Relaxed crystal structures

Mn2ZnN (P21/m), relaxed in r2SCAN:
{"group": "P2_1/m", "cell": {"a": 2.854, "b": 4.126, "c": 8.1, "beta": 98.67}, "sites": [["Mn", "2e", 0.1175, 0.25, 0.2254], ["Mn", "2e", 0.2995, 0.25, 0.5858], ["Zn", "2e", 0.4858, 0.25, 0.9182], ["N", "2e", 0.7079, 0.25, 0.4017]]}
